Relaxed structures from a DFT study of interstitial H near the interface of HfO2/SiO2 on Si(001)

They can include metastable forms and reference structures, such as a clean host or a free molecule. Learned potentials proposed many of the starting structures, and made any amorphous part.

A periodic cell (H5Hf33O130Si122, charge -1), relaxed in HSE06:
290
Lattice="10.8885 0 0 0 10.8885 0 1.0762 -0.3654 37.9438" pbc="T T T"
O 2.857 2.721 0.132
O 8.325 8.109 0.189
Si 4.031 3.848 0.297
Si 9.464 9.265 0.273
Si 1.599 1.727 0.428
Si 2.009 7.054 0.38
Si 4.105 9.385 0.424
Si 7.202 6.978 0.505
Si 7.507 1.798 0.587
Si 9.174 3.571 0.623
Si 0.249 8.149 1.546
Si 2.83 0.046 1.619
Si 8.482 0.016 1.72
Si 5.671 2.783 1.662
Si 3.024 5.462 1.721
Si 5.634 8.199 1.75
Si 8.305 5.387 1.8
Si 0.104 2.762 1.856
Si 4.27 1.377 2.973
Si 9.787 6.796 2.99
Si 1.531 9.532 3.006
Si 1.562 4.154 3.074
Si 4.345 6.8 3.128
Si 7.038 9.571 3.054
Si 9.783 1.294 3.197
Si 6.92 4.112 3.164
Si 5.632 0.036 4.377
Si 2.937 2.737 4.372
Si 8.348 2.711 4.441
Si 0.209 5.49 4.433
Si 2.915 8.19 4.389
Si 8.407 8.157 4.364
Si 5.641 5.473 4.543
Si 0.257 10.839 4.499
Si 1.608 1.378 5.786
Si 6.979 1.366 5.786
Si 4.247 4.086 5.801
Si 9.733 4.096 5.779
Si 7.054 6.842 5.804
Si 1.547 6.854 5.777
Si 9.732 9.497 5.792
Si 4.279 9.569 5.757
Si 8.37 0.002 7.108
Si 0.213 2.725 7.128
Si 5.633 2.739 7.133
Si 2.869 5.456 7.101
Si 5.681 8.24 7.102
Si 2.941 0.021 7.161
Si 8.385 5.455 7.158
Si 0.205 8.173 7.164
H 5.531 5.595 7.379
Si 4.494 6.616 8.305
Si 4.322 1.376 8.515
Si 9.729 1.353 8.474
Si 1.553 4.114 8.488
Si 6.977 4.107 8.481
Si 9.75 6.803 8.526
Si 1.599 9.503 8.511
Si 7.032 9.562 8.498
Si 3.037 8.093 9.742
Si 11.071 -0.035 9.81
Si 8.348 2.706 9.817
Si 2.963 2.787 9.826
Si 5.692 0.021 9.869
Si 5.674 5.417 9.923
Si 11.106 5.448 9.884
Si 8.366 8.171 9.865
Si 1.571 1.372 11.056
Si 9.686 4.077 11.174
Si 1.622 6.844 11.172
Si 7.002 6.817 11.239
Si 4.335 9.501 11.152
Si 9.714 9.531 11.25
Si 7.038 1.359 11.269
Si 4.317 4.091 11.294
Si 2.982 0.07 12.372
Si 11.067 2.652 12.408
Si 11.127 8.164 12.549
Si 2.959 5.521 12.588
Si 8.361 5.459 12.566
Si 5.678 8.191 12.615
Si 8.335 -0.043 12.677
Si 5.684 2.712 12.653
Si 1.532 4.038 13.689
Si 1.677 9.603 13.724
Si 4.284 1.296 13.913
Si 9.791 1.323 13.905
Si 9.751 6.815 13.919
Si 7.021 4.12 14.007
Si 4.26 6.916 14.03
Si 7.006 9.479 14.137
Si 2.629 2.511 15.037
Si 0.569 0.186 15.135
Si 10.941 5.171 15.053
Si 8.733 2.969 15.164
Si 3.288 8.77 15.198
Si 5.099 10.39 15.223
Si 5.864 5.767 15.288
Si 8.246 7.843 15.438
O 1.572 1.391 15.591
O 9.844 4.081 15.667
O 7.067 6.765 15.76
H 0.839 5.78 16.149
O 3.047 3.325 16.389
O 8.179 2.199 16.504
O 11.213 10.258 16.548
H 5.364 -0.07 16.628
O 5.133 5.4 16.706
O 2.503 8.661 16.677
O 8.911 8.1 16.94
Si 1.295 9.371 17.509
Si 2.589 3.39 17.929
O 6.478 3.547 17.913
Si 7.869 2.726 17.992
O 10.043 5.933 17.997
O 1.072 3.994 18.081
Si 5.315 4.648 18.105
Si 9.796 7.524 18.173
O 11.231 8.264 18.21
O 9.224 3.491 18.492
O 2.665 1.914 18.562
O 3.828 4.211 18.614
Si 10.503 4.509 18.63
O 1.965 10.268 18.686
O 7.478 1.512 18.965
O 5.933 5.573 19.291
Si 2.06 0.77 19.503
O 9.029 7.766 19.62
O 11.446 1.276 19.885
O 6.663 10.092 19.978
Si 7.532 0.562 20.248
O 10.71 4.742 20.21
O 9.121 0.264 20.466
Si 6.367 5.197 20.801
O 2.921 0.61 20.859
Si 10.39 1.043 21.054
O 7.809 4.551 21.102
Si 9.195 7.997 21.214
Hf 5.991 8.807 21.288
O 5.264 4.175 21.444
O 6.357 6.669 21.505
O 7.063 1.227 21.637
O 10.343 8.96 21.633
O 3.239 5.783 21.675
Hf 9.709 4.478 21.813
O 10.031 2.425 21.9
O 4.147 8.251 21.892
O 7.842 8.56 22.03
O 9.313 6.586 22.067
O 2.835 3.174 22.178
Si 3.874 4.392 22.198
O 1.551 7.728 22.157
O 11.051 0.297 22.335
Si 3.01 7.212 22.377
O 5.418 10.268 22.576
Hf 3.122 1.058 22.765
Hf 0.693 9.258 23.134
O 11.266 4.821 23.152
Hf 7.569 6.644 23.317
O 2.592 9.982 23.285
Hf 6.57 0.865 23.521
O 4.878 1.949 23.571
O 1.578 1.84 23.727
O 6.46 5.024 23.832
Hf 10.43 1.564 23.948
O 3.83 4.621 23.854
O 8.844 4.883 23.95
O 8.399 2.001 24.006
O 3.34 7.231 24.049
O 5.873 7.621 24.05
Hf 4.44 9.211 24.125
Hf 1.833 3.85 24.179
Hf 10.414 6.053 24.727
O 11.452 7.849 24.665
O 10.631 10.633 24.736
O 8.714 7.455 24.78
O 6.213 10.172 24.895
Hf 7.491 3.625 25.018
Hf 5.034 5.935 24.995
O 3.706 0.347 25.076
O 10.996 3.08 25.263
O 6.564 1.696 25.525
O 1.364 5.504 25.457
Hf 4.527 2.203 25.705
O 2.705 3.025 25.896
O 5.576 4.024 25.937
Hf 2.148 7.334 26.013
O 3.701 8.791 26.027
O 6.688 6.287 26.336
O 3.745 6.042 26.511
O 8.602 9.784 26.521
O 9.778 6.016 26.605
Hf 6.82 -0.225 26.755
Hf 8.294 7.596 26.781
Hf 10.522 10.445 26.792
O 1.452 0.789 26.86
O 7.977 3.771 26.913
O 1.275 9.138 26.875
Hf 3.015 10.486 26.915
O 9.923 1.472 27.05
Hf 0.931 2.726 27.165
O 4.687 0.917 27.351
O 6.495 8.847 27.565
Hf 6.504 4.935 27.902
O 9.968 7.951 28.02
O 1.938 6.92 28.068
O 7.254 1.159 28.183
O 10.379 3.932 28.201
O 2.234 3.803 28.321
Hf 8.867 2.516 28.385
O 4.902 3.702 28.477
Hf 3.373 5.485 28.497
O 8.019 6.192 28.547
Hf 9.951 5.875 28.749
O 5.211 6.418 28.848
O 2.769 9.735 28.879
O 10.616 10.344 28.87
Hf 0.826 8.526 28.98
Hf 5.588 1.898 29.209
O 0.915 1.885 29.359
O 7.293 3.484 29.413
Hf 5.759 8.356 29.395
O 5.399 10.51 29.657
O 3.72 1.528 29.897
O 11.061 6.95 30.107
Hf 2.348 2.99 30.207
O 9.264 1.886 30.268
O 2.888 5.121 30.377
O 7.369 8.233 30.377
Hf 3.603 10.389 30.532
Hf 10.886 0.5 30.586
O 9.54 4.662 30.758
O 4.41 8.506 30.899
O 0.895 9.372 30.884
O 5.847 2.509 31.246
Hf 7.923 3.258 31.408
O 1.935 0.861 31.604
O 1.058 3.7 31.667
Si 7.712 8.42 31.944
Si 10.579 4.509 31.976
O 3.506 3.402 32.062
O 7.066 4.936 32.09
O 9.171 7.856 32.185
Hf 11.16 7.879 32.151
O 9.875 0.111 32.276
O 2.399 7.227 32.258
O 7.467 9.963 32.325
Si 4.822 2.608 32.517
Hf 2.515 5.201 32.468
O 7.811 1.716 32.624
O 11.242 5.827 32.613
O 3.199 9.852 32.698
O 6.509 7.602 32.76
Si 8.409 0.261 32.933
O 4.24 1.125 32.863
Si 2.73 0.486 32.997
O 4.732 5.969 32.95
Hf 4.053 7.968 32.971
O 9.77 3.606 33.085
Si 6.38 5.953 33.105
O 5.423 3.31 33.855
O 11.172 8.726 33.934
O 1.911 0.791 34.313
O 2.442 5.228 34.42
O 7.186 5.852 34.514
O 8.259 0.081 34.551
Si 9.983 3.445 34.751
O 3.412 7.637 34.815
O 11.508 2.888 35.082
O 9.255 7.466 35.241
O 3.48 2.529 35.323
O 8.787 2.511 35.252
O 9.623 4.916 35.295
Si 5.104 2.792 35.389
Si 2.442 6.473 35.45
Si 10.744 8.147 35.374
O 6.198 1.572 35.513
Si 1.95 1.953 35.46
Si 8.478 6.068 35.493
Si 7.809 1.25 35.574
O 11.821 6.994 35.713
O 5.429 3.794 36.626
O 10.8 9.221 36.612
O 1.867 1.258 36.912
O 2.861 5.909 36.907
O 7.852 6.01 36.981
O 8.151 0.801 37.069
H 10.713 3.609 37.222
H 5.825 9.592 37.153
O 4.106 7.884 37.88

A periodic cell (H5Hf33O130Si122, net moment 1 μB), relaxed in HSE06:
290
Lattice="10.8885 0 0 0 10.8885 0 1.0762 -0.3654 37.9438" pbc="T T T"
O 2.876 2.739 0.147
O 8.346 8.126 0.207
Si 4.048 3.87 0.273
Si 9.486 9.281 0.25
Si 1.617 1.741 0.416
Si 2.04 7.072 0.355
Si 4.136 9.407 0.413
Si 7.226 6.987 0.492
Si 7.529 1.815 0.565
Si 9.2 3.586 0.612
Si 0.281 8.167 1.513
Si 2.853 0.066 1.608
Si 5.697 2.816 1.632
Si 8.508 0.034 1.699
Si 3.043 5.477 1.706
Si 5.66 8.211 1.737
Si 8.334 5.401 1.792
Si 0.125 2.774 1.851
Si 4.295 1.419 2.945
Si 9.837 6.808 2.958
Si 1.552 9.544 2.986
Si 7.062 9.591 3.03
Si 6.945 4.124 3.149
Si 1.581 4.173 3.064
Si 4.363 6.814 3.111
Si 9.803 1.304 3.185
Si 5.659 0.079 4.334
Si 8.467 8.185 4.315
Si 8.365 2.722 4.424
Si 2.949 2.754 4.366
Si 0.234 5.503 4.431
Si 2.934 8.195 4.369
Si 0.279 -0.043 4.481
Si 5.658 5.485 4.525
Si 7.14 6.846 5.723
Si 4.298 9.614 5.684
Si 1.622 1.38 5.778
Si 7 1.381 5.771
Si 4.272 4.091 5.797
Si 9.745 4.101 5.764
Si 1.585 6.859 5.776
Si 9.759 9.507 5.784
Si 5.871 8.398 6.902
Si 2.966 0.021 7.148
Si 8.391 0.019 7.099
Si 0.203 2.712 7.117
Si 5.646 2.73 7.132
Si 2.852 5.409 7.116
Si 8.401 5.459 7.152
Si 0.213 8.161 7.157
H 4.961 7.433 7.763
Si 4.318 1.378 8.517
Si 9.723 1.361 8.476
Si 1.531 4.078 8.489
Si 7.006 4.085 8.484
Si 9.749 6.806 8.53
Si 1.579 9.53 8.486
Si 7.075 9.59 8.504
Si 3.982 6.492 8.818
Si 11.056 -0.032 9.821
Si 8.342 2.701 9.843
Si 2.951 2.772 9.831
Si 5.686 0.018 9.859
Si 5.659 5.369 9.925
Si 11.092 5.436 9.879
Si 2.887 8.191 9.922
Si 8.363 8.164 9.866
Si 1.561 1.364 11.07
Si 9.674 4.079 11.189
Si 1.542 6.811 11.249
Si 6.981 6.812 11.22
Si 4.356 9.528 11.203
Si 7.017 1.349 11.285
Si 4.308 4.054 11.306
Si 9.694 9.526 11.262
Si 2.963 0.073 12.406
Si 11.052 2.643 12.42
Si 2.956 5.502 12.594
Si 8.328 5.452 12.569
Si 5.669 8.165 12.634
Si 11.066 8.162 12.601
Si 8.317 -0.052 12.685
Si 5.665 2.684 12.685
Si 1.521 4.028 13.697
Si 1.657 9.591 13.739
Si 9.774 1.31 13.914
Si 9.703 6.799 13.946
Si 4.269 1.279 13.955
Si 7.004 4.109 14.018
Si 4.239 6.897 14.045
Si 6.993 9.464 14.149
Si 2.608 2.505 15.061
Si 10.926 5.164 15.059
Si 0.549 0.173 15.151
Si 8.717 2.957 15.173
Si 3.264 8.75 15.212
Si 5.082 10.363 15.243
Si 5.839 5.75 15.308
Si 8.218 7.831 15.467
O 1.542 1.389 15.594
O 9.837 4.063 15.657
O 7.027 6.765 15.772
H 0.825 5.785 16.146
O 3.023 3.328 16.398
O 8.154 2.191 16.501
H 5.362 -0.109 16.646
O 11.196 10.239 16.551
O 5.106 5.374 16.712
O 2.479 8.638 16.68
O 8.89 8.093 16.951
Si 1.277 9.356 17.524
Si 2.565 3.383 17.946
O 6.45 3.524 17.911
Si 7.846 2.711 17.999
O 10.022 5.921 17.985
O 1.048 3.986 18.076
Si 5.295 4.631 18.122
Si 9.776 7.509 18.189
O 11.213 8.248 18.213
O 9.202 3.484 18.48
O 2.647 1.899 18.554
O 3.805 4.203 18.625
Si 10.481 4.5 18.637
O 1.957 10.258 18.682
O 7.466 1.487 18.955
O 5.926 5.56 19.289
Si 2.049 0.76 19.51
O 9.009 7.751 19.625
O 11.434 1.262 19.881
O 6.654 10.075 19.973
Si 7.522 0.544 20.249
O 10.692 4.74 20.209
O 9.113 0.252 20.455
Si 6.365 5.189 20.805
O 2.915 0.6 20.857
Si 10.377 1.032 21.054
O 7.805 4.538 21.091
Si 9.187 7.991 21.221
Hf 5.984 8.799 21.297
O 5.26 4.168 21.44
O 6.359 6.663 21.5
O 7.056 1.215 21.632
O 10.345 8.95 21.615
O 3.234 5.773 21.672
Hf 9.698 4.468 21.823
O 10.022 2.417 21.893
O 4.139 8.24 21.88
O 7.839 8.559 22.037
O 9.304 6.578 22.068
O 2.834 3.163 22.174
Si 3.87 4.382 22.198
O 1.545 7.717 22.153
O 11.035 0.286 22.334
Si 3.004 7.202 22.373
O 5.404 10.266 22.575
Hf 3.121 1.049 22.769
O 11.262 4.813 23.148
Hf 0.687 9.247 23.13
Hf 7.565 6.642 23.323
O 2.584 9.972 23.28
Hf 6.566 0.858 23.521
O 4.877 1.946 23.57
O 1.573 1.831 23.721
O 6.456 5.019 23.827
Hf 10.425 1.555 23.948
O 3.826 4.613 23.852
O 8.841 4.876 23.946
O 8.394 1.995 24
O 3.337 7.224 24.045
O 5.867 7.618 24.042
Hf 4.432 9.206 24.125
Hf 1.829 3.841 24.176
Hf 10.412 6.045 24.726
O 11.449 7.841 24.661
O 10.629 10.625 24.734
O 8.714 7.45 24.779
O 6.209 10.166 24.892
Hf 7.486 3.619 25.014
Hf 5.03 5.93 24.99
O 3.701 0.342 25.067
O 10.993 3.074 25.259
O 6.561 1.689 25.523
O 1.363 5.496 25.453
Hf 4.524 2.2 25.702
O 2.701 3.018 25.892
O 5.572 4.019 25.933
Hf 2.144 7.328 26.009
O 3.697 8.785 26.024
O 6.686 6.281 26.329
O 3.742 6.037 26.508
O 8.599 9.779 26.518
O 9.776 6.009 26.603
Hf 6.817 -0.232 26.751
Hf 8.292 7.592 26.779
Hf 10.518 10.439 26.788
O 1.448 0.784 26.858
O 7.975 3.765 26.909
O 1.272 9.133 26.871
Hf 3.011 10.482 26.909
O 9.921 1.467 27.045
Hf 0.929 2.722 27.16
O 4.681 0.913 27.346
O 6.497 8.837 27.56
Hf 6.502 4.931 27.897
O 9.967 7.946 28.015
O 1.932 6.911 28.064
O 7.251 1.153 28.179
O 10.377 3.926 28.2
O 2.233 3.798 28.32
Hf 8.864 2.51 28.378
O 4.9 3.696 28.474
Hf 3.371 5.481 28.492
O 8.018 6.186 28.544
Hf 9.95 5.871 28.741
O 5.21 6.412 28.845
O 2.766 9.726 28.871
O 10.614 10.339 28.868
Hf 0.826 8.523 28.972
Hf 5.587 1.892 29.2
O 0.917 1.88 29.36
O 7.292 3.479 29.408
Hf 5.764 8.349 29.39
O 5.396 10.499 29.647
O 3.722 1.52 29.899
O 11.058 6.949 30.107
Hf 2.351 2.984 30.202
O 9.261 1.881 30.265
O 2.888 5.118 30.375
O 7.375 8.233 30.376
Hf 3.6 10.379 30.522
Hf 10.887 0.497 30.581
O 9.541 4.655 30.759
O 4.412 8.498 30.895
O 0.904 9.37 30.878
O 5.852 2.501 31.242
Hf 7.924 3.252 31.397
O 1.938 0.858 31.606
O 1.064 3.697 31.666
Si 7.716 8.422 31.941
Si 10.584 4.505 31.971
O 3.512 3.4 32.059
O 7.076 4.932 32.093
Hf 11.164 7.873 32.134
O 9.175 7.861 32.193
O 9.88 0.109 32.277
O 2.404 7.223 32.254
O 7.468 9.965 32.327
Si 4.827 2.605 32.509
Hf 2.519 5.199 32.458
O 7.819 1.721 32.633
O 11.246 5.823 32.611
O 3.21 9.851 32.696
O 6.514 7.601 32.758
Si 8.413 0.262 32.928
O 4.245 1.128 32.878
Si 2.738 0.483 32.993
O 4.74 5.966 32.953
Hf 4.063 7.966 32.955
O 9.784 3.603 33.089
Si 6.387 5.953 33.101
O 5.432 3.311 33.846
O 11.194 8.718 33.927
O 1.923 0.789 34.316
O 2.444 5.228 34.418
O 7.198 5.855 34.513
O 8.267 0.083 34.551
Si 9.996 3.447 34.745
O 3.424 7.643 34.812
O 11.518 2.89 35.094
O 9.272 7.468 35.249
O 3.491 2.533 35.335
O 8.804 2.516 35.266
O 9.638 4.917 35.301
Si 5.115 2.798 35.375
Si 2.456 6.479 35.435
Si 10.764 8.147 35.361
O 6.21 1.583 35.524
Si 1.962 1.956 35.452
Si 8.493 6.069 35.481
Si 7.821 1.256 35.564
O 11.84 7.003 35.736
O 5.436 3.81 36.612
O 10.811 9.232 36.599
O 1.881 1.265 36.914
O 2.894 5.918 36.897
O 7.873 6.016 36.98
O 8.162 0.803 37.066
H 10.757 3.645 37.227
H 5.865 9.621 37.154
O 4.142 7.903 37.876

A periodic cell (H5Hf33O130Si122, charge +1), relaxed in HSE06:
290
Lattice="10.8885 0 0 0 10.8885 0 1.0762 -0.3654 37.9438" pbc="T T T"
O 2.855 2.736 0.178
O 8.317 8.124 0.23
Si 9.463 9.272 0.248
Si 4.035 3.858 0.275
Si 1.594 1.736 0.411
Si 2.007 7.06 0.353
Si 4.106 9.403 0.409
Si 7.196 6.981 0.482
Si 7.512 1.803 0.559
Si 9.178 3.579 0.606
Si 0.244 8.153 1.523
Si 2.828 0.062 1.606
Si 5.677 2.789 1.642
Si 8.489 0.025 1.701
Si 3.028 5.471 1.699
Si 5.632 8.205 1.731
Si 0.099 2.765 1.846
Si 8.298 5.389 1.781
Si 4.272 1.391 2.958
Si 1.562 4.167 3.048
Si 9.777 6.802 2.966
Si 1.526 9.539 2.979
Si 7.035 9.581 3.028
Si 6.928 4.106 3.146
Si 4.341 6.81 3.107
Si 9.783 1.297 3.183
Si 8.407 8.174 4.344
Si 5.635 0.046 4.356
Si 2.927 2.747 4.355
Si 8.349 2.711 4.425
Si 0.194 5.49 4.401
Si 2.911 8.197 4.358
Si 5.643 5.474 4.51
Si 0.258 10.84 4.479
Si 1.53 6.865 5.727
Si 4.277 9.569 5.723
Si 1.608 1.381 5.767
Si 6.979 1.372 5.768
Si 4.256 4.087 5.776
Si 9.736 4.093 5.757
Si 7.068 6.83 5.772
Si 9.729 9.506 5.776
Si 2.95 0.029 7.14
Si 8.365 0.006 7.097
Si 0.218 2.731 7.116
Si 5.623 2.728 7.124
Si 2.843 5.452 7.055
Si 8.406 5.461 7.145
Si 5.707 8.245 7.072
Si 11.085 8.169 7.144
Si 4.082 7.031 8.249
Si 4.318 1.373 8.514
Si 9.73 1.355 8.463
Si 7.056 4.032 8.459
Si 1.559 4.113 8.491
Si 9.756 6.807 8.524
Si 1.546 9.559 8.473
Si 7.041 9.562 8.503
H 4.794 5.981 9.213
Si 11.055 -0.014 9.827
Si 2.963 2.775 9.824
Si 5.701 0.029 9.862
Si 8.377 2.68 9.856
Si 11.098 5.439 9.877
Si 2.904 8.238 9.867
Si 8.388 8.181 9.859
Si 5.879 5.22 10.086
Si 1.573 1.374 11.072
Si 9.698 4.077 11.195
Si 1.592 6.804 11.207
Si 4.372 9.54 11.194
Si 7.04 1.343 11.29
Si 4.308 4.023 11.342
Si 7.047 6.85 11.268
Si 9.72 9.529 11.265
Si 2.981 0.081 12.403
Si 11.071 2.645 12.431
Si 8.371 5.445 12.6
Si 2.98 5.515 12.606
Si 5.676 8.18 12.642
Si 11.126 8.162 12.574
Si 8.34 -0.055 12.695
Si 5.701 2.678 12.704
Si 1.543 4.032 13.699
Si 1.683 9.598 13.74
Si 9.792 1.313 13.921
Si 9.759 6.811 13.944
Si 4.286 1.278 13.961
Si 7.025 4.11 14.041
Si 4.262 6.909 14.055
Si 7.014 9.469 14.158
Si 2.629 2.512 15.069
Si 10.959 5.168 15.075
Si 0.564 0.172 15.156
Si 8.741 2.951 15.193
Si 3.282 8.762 15.225
Si 5.859 5.756 15.32
Si 5.107 10.37 15.255
Si 8.256 7.839 15.467
O 1.562 1.388 15.576
O 9.86 4.069 15.645
O 7.075 6.756 15.736
H 0.863 5.783 16.158
O 3.033 3.337 16.398
O 8.19 2.175 16.512
O 11.213 10.237 16.547
H 5.39 -0.094 16.654
O 5.115 5.417 16.719
O 2.494 8.646 16.679
O 8.918 8.097 16.944
Si 1.293 9.363 17.537
O 6.476 3.553 17.84
Si 7.858 2.723 18.005
Si 2.579 3.389 17.956
O 10.042 5.924 17.971
O 1.064 3.997 18.074
Si 5.317 4.643 18.12
Si 9.794 7.509 18.198
O 11.23 8.249 18.211
O 2.658 1.903 18.549
O 9.217 3.493 18.471
O 3.829 4.205 18.616
Si 10.496 4.509 18.648
O 1.975 10.271 18.679
O 7.436 1.526 18.971
O 5.955 5.555 19.287
Si 2.063 0.77 19.522
O 9.017 7.754 19.618
O 11.446 1.27 19.881
O 6.656 10.089 19.969
O 10.702 4.754 20.212
Si 7.522 0.557 20.253
O 9.12 0.277 20.422
Si 6.377 5.196 20.815
O 2.932 0.607 20.86
Si 10.38 1.043 21.05
O 7.815 4.539 21.088
Si 9.193 8 21.22
Hf 5.987 8.816 21.305
O 5.266 4.177 21.438
O 6.371 6.675 21.495
O 7.071 1.215 21.643
O 10.357 8.958 21.594
O 3.24 5.778 21.668
Hf 9.704 4.477 21.835
O 10.027 2.429 21.885
O 4.143 8.246 21.864
O 7.849 8.575 22.032
O 9.307 6.588 22.062
O 1.55 7.723 22.147
O 2.844 3.167 22.173
Si 3.877 4.39 22.2
O 11.025 0.291 22.331
Si 3.01 7.209 22.368
O 5.4 10.281 22.579
Hf 3.133 1.056 22.782
O 11.27 4.823 23.148
Hf 0.691 9.251 23.124
Hf 7.57 6.657 23.326
O 2.585 9.978 23.277
Hf 6.572 0.865 23.533
O 4.886 1.959 23.576
O 1.575 1.836 23.716
O 6.463 5.032 23.824
Hf 10.428 1.56 23.949
O 3.83 4.623 23.851
O 8.847 4.884 23.939
O 8.398 2.005 24.001
O 3.343 7.235 24.04
O 5.872 7.632 24.035
Hf 4.432 9.216 24.13
Hf 1.835 3.847 24.177
Hf 10.417 6.051 24.73
O 11.454 7.846 24.656
O 10.632 10.63 24.732
O 8.721 7.458 24.781
O 6.21 10.173 24.896
Hf 7.49 3.628 25.015
Hf 5.034 5.94 24.989
O 3.703 0.351 25.061
O 10.996 3.082 25.256
O 6.568 1.696 25.529
O 1.367 5.502 25.454
Hf 4.53 2.21 25.709
O 2.704 3.023 25.891
O 5.576 4.028 25.929
Hf 2.147 7.334 26.008
O 3.7 8.793 26.025
O 6.689 6.288 26.326
O 3.746 6.046 26.506
O 8.601 9.783 26.518
O 9.778 6.012 26.604
Hf 6.819 -0.23 26.757
Hf 8.293 7.598 26.781
Hf 10.519 10.445 26.786
O 1.448 0.791 26.857
O 7.976 3.771 26.91
O 1.272 9.137 26.869
Hf 3.01 10.489 26.909
O 9.921 1.473 27.042
Hf 0.927 2.728 27.158
O 4.681 0.916 27.346
O 6.502 8.837 27.562
Hf 6.501 4.936 27.895
O 9.967 7.947 28.018
O 1.93 6.915 28.063
O 7.251 1.154 28.183
O 10.376 3.929 28.203
O 2.232 3.8 28.319
Hf 8.862 2.513 28.377
O 4.899 3.694 28.465
Hf 3.369 5.484 28.488
O 8.017 6.189 28.544
Hf 9.949 5.874 28.741
O 5.208 6.413 28.845
O 2.764 9.73 28.868
O 10.614 10.342 28.866
Hf 0.825 8.526 28.97
Hf 5.585 1.895 29.198
O 0.913 1.882 29.361
O 7.287 3.48 29.408
Hf 5.763 8.349 29.39
O 5.392 10.497 29.644
O 3.722 1.522 29.902
O 11.055 6.953 30.111
Hf 2.348 2.985 30.201
O 9.256 1.882 30.267
O 2.886 5.121 30.375
O 7.372 8.233 30.378
Hf 3.597 10.38 30.518
Hf 10.883 0.499 30.578
O 9.535 4.654 30.766
O 4.409 8.498 30.898
O 0.904 9.373 30.878
O 5.851 2.498 31.245
Hf 7.921 3.252 31.393
O 1.936 0.861 31.607
O 1.062 3.7 31.667
Si 7.711 8.425 31.941
Si 10.582 4.507 31.975
O 3.51 3.404 32.06
O 7.069 4.93 32.093
Hf 11.157 7.875 32.127
O 9.169 7.864 32.201
O 9.878 0.107 32.277
O 2.398 7.227 32.258
O 7.461 9.968 32.328
Si 4.824 2.607 32.508
Hf 2.515 5.202 32.451
O 7.82 1.726 32.644
O 11.241 5.826 32.614
O 3.208 9.854 32.701
O 6.509 7.603 32.76
Si 8.411 0.262 32.925
O 4.24 1.135 32.891
Si 2.734 0.485 32.992
O 4.732 5.967 32.952
Hf 4.058 7.97 32.952
O 9.786 3.604 33.098
Si 6.379 5.954 33.095
O 5.425 3.313 33.851
O 11.19 8.715 33.931
O 1.917 0.792 34.316
O 2.434 5.224 34.419
O 7.188 5.853 34.511
O 8.268 0.078 34.551
Si 9.991 3.446 34.747
O 3.421 7.64 34.819
O 11.512 2.892 35.11
O 8.805 2.512 35.283
O 9.628 4.912 35.314
O 9.265 7.464 35.261
Si 1.955 1.956 35.448
O 3.487 2.529 35.356
Si 5.11 2.792 35.372
Si 2.449 6.476 35.429
Si 10.758 8.141 35.358
O 6.206 1.58 35.528
Si 8.482 6.066 35.474
Si 7.817 1.251 35.557
O 11.836 7.005 35.751
O 5.431 3.794 36.625
O 10.793 9.225 36.607
O 1.867 1.26 36.915
O 2.879 5.907 36.898
O 7.851 6.014 36.975
O 8.146 0.792 37.067
H 5.832 9.61 37.147
H 10.747 3.641 37.228
O 4.094 7.909 37.899
